Relaxed surfaces of Ba2TeZnO6 (Fm-3m)

Miller indices refer to the conventional cell with roughly a = 8.1 Å. A slab's termination, or an adsorbate's site, needn't be the most stable one. Unless it was free, the lattice is the bulk crystal's, which may come from another functional.

A (111) slab (12 Ba, 36 O, 6 Te and 6 Zn atoms), relaxed in r2SCAN+rVV10 with the first 22 atoms held:
60
Lattice="5.7387 0 0 0 9.9397 0 0 0 29.8568" pbc="T T F"
Zn 2.869 1.657 12.586
Zn 0 6.626 12.586
Ba 0 0 13.757
O 1.37 2.522 13.809
O 4.368 2.522 13.809
O 0 4.896 13.809
Ba 2.869 4.97 13.757
O 1.499 7.492 13.809
O 4.24 7.492 13.809
O 2.869 9.865 13.809
Te 0 3.313 14.928
Te 2.869 8.283 14.928
O 0 1.731 16.047
O 1.37 4.104 16.047
O 4.368 4.104 16.047
O 2.869 6.701 16.047
O 1.499 9.074 16.047
O 4.24 9.074 16.047
Ba 2.869 1.657 16.1
Ba 0 6.626 16.1
Zn 0 0 17.271
Zn 2.869 4.97 17.271
Zn 0 3.343 8.585
O 1.544 4.259 8.931
O 4.194 4.259 8.931
O 0 1.562 9.033
Ba 2.869 1.449 9.076
Ba 0 6.809 9.05
O 2.869 6.594 9.202
O 1.374 9.176 9.229
O 4.365 9.176 9.229
Te 2.869 5 10.155
Te 0 9.938 10.249
O 2.869 3.353 11.185
O 1.467 5.687 11.339
O 4.272 5.687 11.339
O 1.356 0.876 11.362
O 4.383 0.876 11.362
Ba 2.869 8.262 11.354
O 0 8.372 11.431
Ba 0 3.329 11.553
Ba 0 3.297 18.304
O 0 8.194 18.426
O 1.467 0.939 18.518
O 4.272 0.939 18.518
O 1.356 5.75 18.495
O 4.383 5.75 18.495
Ba 2.869 8.304 18.503
O 2.869 3.274 18.672
Te 0 6.628 19.608
Te 2.869 1.626 19.702
O 1.374 7.39 20.628
O 4.365 7.39 20.628
O 2.869 0.033 20.654
O 0 5.064 20.824
Ba 2.869 5.177 20.781
Ba 0 9.757 20.807
O 1.544 2.368 20.926
O 4.194 2.368 20.926
Zn 0 3.284 21.271

A (110) slab (8 Ba, 24 O, 4 Te and 4 Zn atoms), relaxed in r2SCAN+rVV10:
40
Lattice="5.7387 0 0 0 8.1157 0 0 0 27.1488" pbc="T T F"
O 1.436 0 8.027
O 4.302 0 8.027
Te 0 0 9.19
Ba 2.869 1.885 9.185
Ba 2.869 6.231 9.185
O 0 2.064 9.308
O 0 6.052 9.308
Zn 0 4.058 9.576
O 1.346 0 10.67
O 4.393 0 10.67
O 1.557 4.058 10.722
O 4.181 4.058 10.722
Zn 2.869 0 12.127
Ba 0 1.982 12.139
O 2.869 2.12 12.112
Te 2.869 4.058 12.125
O 2.869 5.995 12.112
Ba 0 6.134 12.139
O 1.488 4.058 13.474
O 4.251 4.058 13.474
O 1.382 0 13.674
O 4.357 0 13.674
Te 0 0 15.024
O 0 1.937 15.037
Ba 2.869 2.076 15.009
Zn 0 4.058 15.022
Ba 2.869 6.04 15.009
O 0 6.178 15.037
O 1.312 0 16.427
O 4.427 0 16.427
O 1.524 4.058 16.478
O 4.215 4.058 16.478
Zn 2.869 0 17.572
O 2.869 1.994 17.841
O 2.869 6.121 17.841
Ba 0 2.173 17.963
Te 2.869 4.058 17.959
Ba 0 5.943 17.963
O 1.433 4.058 19.122
O 4.306 4.058 19.122

A (311) slab (20 Ba, 60 O, 10 Te and 10 Zn atoms), relaxed in r2SCAN+rVV10:
100
Lattice="5.7387 0 0 0 19.0331 0 0 0 28.0349" pbc="T T F"
Te 0 0.778 7.543
O 0.775 10.774 8.343
O 4.963 10.774 8.343
O 0 18.109 8.295
O 1.454 1.384 8.533
O 4.284 1.384 8.533
Ba 0 15.514 8.467
O 2.869 15.708 8.556
O 0 6.134 8.681
Ba 2.869 6.247 8.696
Zn 2.869 2.696 9.311
Zn 0 12.294 9.316
O 2.869 8.509 9.694
Ba 0 8.692 9.667
O 1.461 13.587 9.659
O 4.277 13.587 9.659
Ba 2.869 18.19 9.674
O 1.425 3.995 9.758
O 4.314 3.995 9.758
Te 2.869 14.786 10.226
Te 0 5.189 10.323
Ba 2.869 11.037 10.372
O 1.453 16.074 10.802
O 4.285 16.074 10.802
Ba 0 1.814 11.013
O 1.367 6.364 11.04
O 4.371 6.364 11.04
O 2.869 1.694 11.051
O 0 11.324 11.084
Zn 2.869 7.874 11.512
Zn 0 17.198 11.738
O 2.869 14.002 11.974
O 0 4.257 12.084
O 1.484 18.654 12.065
O 4.254 18.654 12.065
Ba 2.869 4.369 12.226
O 1.359 9.225 12.185
O 4.38 9.225 12.185
Ba 0 13.849 12.187
Te 2.869 0.818 12.77
Te 0 10.453 12.776
Ba 0 6.96 13.349
O 1.499 2.041 13.386
O 4.24 2.041 13.386
O 1.368 11.663 13.434
O 4.371 11.663 13.434
O 0 16.385 13.516
Ba 2.869 16.366 13.453
O 2.869 7.004 13.572
Zn 0 3.461 14.017
Zn 2.869 12.977 14.017
O 0 9.57 14.518
O 2.869 18.95 14.463
O 1.499 4.88 14.649
O 4.24 4.88 14.649
Ba 2.869 9.588 14.582
O 1.368 14.292 14.601
O 4.371 14.292 14.601
Ba 0 18.995 14.686
Te 2.869 6.103 15.265
Te 0 15.501 15.259
Ba 2.869 2.552 15.809
Ba 0 12.105 15.848
O 1.359 16.729 15.85
O 4.38 16.729 15.85
O 0 2.664 15.951
O 1.484 7.301 15.97
O 4.254 7.301 15.97
O 2.869 11.952 16.061
Zn 0 8.756 16.297
Zn 2.869 18.08 16.523
O 1.367 0.558 16.995
O 4.371 0.558 16.995
Ba 0 5.107 17.022
O 2.869 5.227 16.984
O 0 14.63 16.951
O 1.453 9.88 17.233
O 4.285 9.88 17.233
Te 0 1.732 17.712
Ba 2.869 14.917 17.663
Te 2.869 11.169 17.809
O 1.425 2.926 18.277
O 4.314 2.926 18.277
O 2.869 17.445 18.341
Ba 2.869 7.764 18.361
O 1.461 12.368 18.376
O 4.277 12.368 18.376
Ba 0 17.262 18.368
Zn 2.869 4.225 18.724
Zn 0 13.66 18.719
Ba 2.869 0.674 19.338
O 0 0.787 19.354
O 1.454 5.538 19.502
O 4.284 5.538 19.502
O 2.869 10.246 19.479
Ba 0 10.44 19.568
O 0 7.845 19.74
O 0.775 15.18 19.692
O 4.963 15.18 19.692
Te 0 6.143 20.492

A (111) slab (20 Ba, 60 O, 10 Te and 10 Zn atoms), relaxed in r2SCAN+rVV10 with the first 38 atoms held:
100
Lattice="5.7387 0 0 0 9.9397 0 0 0 39.2281" pbc="T T F"
O 0 1.731 16.047
O 1.37 4.104 16.047
O 4.368 4.104 16.047
O 2.869 6.701 16.047
O 1.499 9.074 16.047
O 4.24 9.074 16.047
Ba 2.869 1.657 16.1
Ba 0 6.626 16.1
Zn 0 0 17.271
Zn 2.869 4.97 17.271
Ba 0 3.313 18.443
Ba 2.869 8.283 18.443
O 1.499 0.865 18.495
O 4.24 0.865 18.495
O 2.869 3.239 18.495
O 1.37 5.835 18.495
O 4.368 5.835 18.495
O 0 8.209 18.495
Te 2.869 1.657 19.614
Te 0 6.626 19.614
O 2.869 0.074 20.733
O 1.499 2.448 20.733
O 4.24 2.448 20.733
O 0 5.044 20.733
O 1.37 7.418 20.733
O 4.368 7.418 20.733
Ba 0 0 20.785
Ba 2.869 4.97 20.785
Zn 0 3.313 21.957
Zn 2.869 8.283 21.957
Ba 2.869 1.657 23.128
Ba 0 6.626 23.128
O 0 1.582 23.181
O 1.499 4.179 23.181
O 4.24 4.179 23.181
O 2.869 6.552 23.181
O 1.37 9.148 23.181
O 4.368 9.148 23.181
Zn 0 3.355 8.603
O 1.547 4.28 8.891
O 4.191 4.28 8.891
O 0 1.57 9.035
Ba 0 6.815 9.019
Ba 2.869 1.457 9.062
O 2.869 6.608 9.185
O 1.373 9.183 9.218
O 4.365 9.183 9.218
Te 2.869 5.006 10.126
Te 0 0.004 10.239
O 2.869 3.357 11.146
O 1.465 5.693 11.315
O 4.273 5.693 11.315
Ba 2.869 8.261 11.334
O 1.356 0.872 11.357
O 4.383 0.872 11.357
O 0 8.374 11.42
Ba 0 3.331 11.575
Zn 0 6.642 12.541
Zn 2.869 1.621 12.573
Ba 2.869 4.993 13.719
O 1.376 2.537 13.807
O 4.362 2.537 13.807
O 0 4.898 13.82
O 1.5 7.48 13.813
O 4.239 7.48 13.813
Ba 0 9.92 13.753
O 2.869 9.867 13.81
Te 0 3.317 14.944
Te 2.869 8.279 14.921
Te 2.869 4.974 24.307
Te 0 9.936 24.284
O 1.376 0.776 25.421
O 4.362 0.776 25.421
O 2.869 3.386 25.418
O 1.5 5.773 25.415
O 4.239 5.773 25.415
O 0 8.354 25.408
Ba 0 3.333 25.475
Ba 2.869 8.26 25.509
Zn 2.869 1.692 26.655
Zn 0 6.611 26.687
Ba 0 9.922 27.653
O 0 4.879 27.808
O 1.356 2.441 27.871
O 4.383 2.441 27.871
Ba 2.869 4.992 27.894
O 1.465 7.559 27.913
O 4.273 7.559 27.913
O 2.869 9.896 28.082
Te 0 3.309 28.989
Te 2.869 8.247 29.103
O 1.373 4.07 30.01
O 4.365 4.07 30.01
O 2.869 6.645 30.043
O 0 1.743 30.193
Ba 2.869 1.856 30.166
Ba 0 6.438 30.209
O 1.547 8.973 30.337
O 4.191 8.973 30.337
Zn 0 9.898 30.625
